Relaxed surfaces of Ho2Ni2Pb (Cmmm)

Miller indices refer to the conventional cell with roughly a = 4.0 Å, b = 14.1 Å, c = 3.6 Å. A slab's termination, or an adsorbate's site, needn't be the most stable one. Unless it was free, the lattice is the bulk crystal's, which may come from another functional.

A (010) slab (4 Ho, 4 Ni and 2 Pb atoms), relaxed in r2SCAN with the first 3 atoms held:
10
Lattice="3.6449 0 0 0 3.9421 0 0 0 27.461" pbc="T T F"
Pb 1.822 0 12.74
Ho 0 1.971 14.721
Ni 1.822 0 15.574
Ho 0 0 7.724
Ni 1.822 1.971 8.524
Ni 1.822 0 9.882
Ho 0 1.971 10.75
Ni 1.822 1.971 16.966
Ho 0 0 17.831
Pb 1.822 1.971 19.863

A (010) slab (8 Ho, 8 Ni and 4 Pb atoms), relaxed in r2SCAN:
20
Lattice="3.6449 0 0 0 7.8843 0 0 0 29.4422" pbc="T T F"
Pb 1.822 5.913 7.772
Ho 0 0.063 9.624
Ho 0 3.88 9.624
Ni 1.822 5.913 10.527
Ni 1.822 1.971 10.596
Ni 1.822 3.944 11.876
Ni 1.822 7.882 11.876
Ho 0 5.913 12.718
Ho 0 1.971 12.767
Pb 1.822 3.962 14.721
Pb 1.822 7.864 14.721
Ho 0 1.971 16.675
Ho 0 5.913 16.724
Ni 1.822 3.944 17.566
Ni 1.822 7.882 17.566
Ni 1.822 1.971 18.846
Ni 1.822 5.913 18.915
Ho 0 0.063 19.818
Ho 0 3.88 19.818
Pb 1.822 5.913 21.67

A (111) slab (12 Ho, 12 Ni and 6 Pb atoms), relaxed in r2SCAN:
30
Lattice="5.3689 0 0 -1.4473 7.1769 0 0 0 29.5432" pbc="T T F"
Ni 4.058 4.017 7.907
Pb -1.326 6.769 7.946
Ho 1.415 4.783 7.97
Ho 2.859 1.441 8.622
Ni 0.135 2.296 8.671
Ni 1.624 3.38 10.271
Ho 4.304 4.231 10.455
Pb 1.61 6.18 10.857
Ho 0.388 0.975 11.151
Ni 3.081 1.782 11.381
Ni 4.559 2.898 12.934
Ho 1.882 3.724 13.102
Pb -0.785 5.698 13.415
Ho 3.328 0.438 13.846
Ni 0.643 1.29 13.969
Ni 2.065 2.394 15.574
Ho -0.62 3.246 15.697
Pb 2.046 5.163 16.128
Ho -0.622 7.137 16.441
Ni 3.518 0.786 16.609
Ni -0.374 1.903 18.162
Ho 2.319 2.709 18.392
Pb -0.35 4.681 18.687
Ho 2.325 6.63 19.089
Ni 1.083 0.304 19.272
Ni 2.572 1.388 20.872
Ho -0.152 2.243 20.921
Pb 2.586 4.092 21.597
Ho -0.154 6.078 21.573
Ni 2.572 6.844 21.637

A (041) slab (12 Ho, 12 Ni and 6 Pb atoms), relaxed in r2SCAN:
30
Lattice="3.9421 0 0 1.9711 10.1419 0 0 0 29.005" pbc="T T F"
Ni 3.942 5.603 7.923
Ho 3.942 8.385 8.079
Pb 3.942 0.856 8.152
Ho 1.971 3.615 8.363
Ni 1.971 6.544 8.723
Ni 3.942 2.934 10.117
Ho 3.942 5.786 10.557
Pb 1.971 8.529 10.668
Ho 1.971 1.061 10.883
Ni 1.971 3.9 11.186
Ni 3.942 0.316 12.774
Ho 3.942 3.181 13.057
Pb 1.971 5.87 13.248
Ho 3.942 8.556 13.377
Ni 1.971 1.283 13.757
Ni 1.971 7.847 15.248
Ho 3.942 0.574 15.628
Pb 1.971 3.26 15.757
Ho 3.942 5.949 15.948
Ni 3.942 8.813 16.231
Ni 1.971 5.23 17.819
Ho 1.971 8.068 18.122
Pb 1.971 0.601 18.337
Ho 3.942 3.344 18.448
Ni 3.942 6.196 18.888
Ni 1.971 2.586 20.282
Ho 1.971 5.515 20.642
Ho 3.942 0.745 20.926
Pb 3.942 8.274 20.853
Ni 3.942 3.527 21.082

A (061) slab (24 Ho, 24 Ni and 12 Pb atoms), relaxed in r2SCAN:
60
Lattice="7.8843 0 0 1.9711 13.0109 0 0 0 27.1917" pbc="T T F"
Pb 3.945 11.492 7.798
Ho 3.938 1.067 8.443
Ho 7.889 1.072 8.447
Ni 1.961 3.089 8.356
Ni 5.921 3.073 8.368
Ho 1.992 5.803 9.036
Ho 5.892 5.816 9.033
Ni 3.95 3.863 9.299
Ni 7.875 3.884 9.316
Pb 3.938 8.48 9.44
Pb 7.891 8.307 9.622
Ni 1.972 0.038 10.075
Ni 5.912 0.106 10.125
Ho 1.911 11.001 10.271
Ho 5.974 10.999 10.277
Ho 1.973 2.766 10.962
Ho 5.91 2.776 10.982
Ni 3.941 0.736 11.244
Ni 7.885 0.735 11.244
Pb 3.938 5.425 11.596
Pb 7.889 5.429 11.604
Ni 3.942 9.973 11.941
Ni 7.884 9.928 11.984
Ho 2.002 7.976 12.313
Ho 5.881 7.983 12.3
Ho 3.94 12.67 12.923
Ho 7.886 12.671 12.951
Ni 1.972 10.702 13.137
Ni 5.913 10.692 13.158
Pb 3.926 2.262 13.609
Pb 7.9 2.317 13.583
Ni 7.884 6.898 14.034
Ni 3.941 6.889 14.054
Ho 5.912 4.919 14.24
Ho 1.973 4.92 14.269
Ho 3.911 9.614 14.879
Ho 7.917 9.607 14.892
Ni 5.913 7.662 15.208
Ni 1.971 7.617 15.251
Pb 1.975 12.165 15.595
Pb 5.908 12.161 15.588
Ni 3.941 3.844 15.948
Ni 7.886 3.843 15.947
Ho 1.969 1.814 16.229
Ho 5.916 1.803 16.21
Ho 4.002 6.589 16.921
Ho 7.824 6.592 16.914
Ni 1.97 4.541 17.117
Ni 5.914 4.473 17.066
Pb 5.907 9.283 17.57
Pb 1.975 9.11 17.752
Ni 3.951 0.696 17.876
Ni 7.877 0.716 17.893
Ho 3.921 11.788 18.156
Ho 7.906 11.774 18.159
Ho 3.938 3.507 18.745
Ho 7.888 3.512 18.749
Ni 1.981 1.491 18.836
Ni 5.906 1.506 18.824
Pb 1.969 6.098 19.394
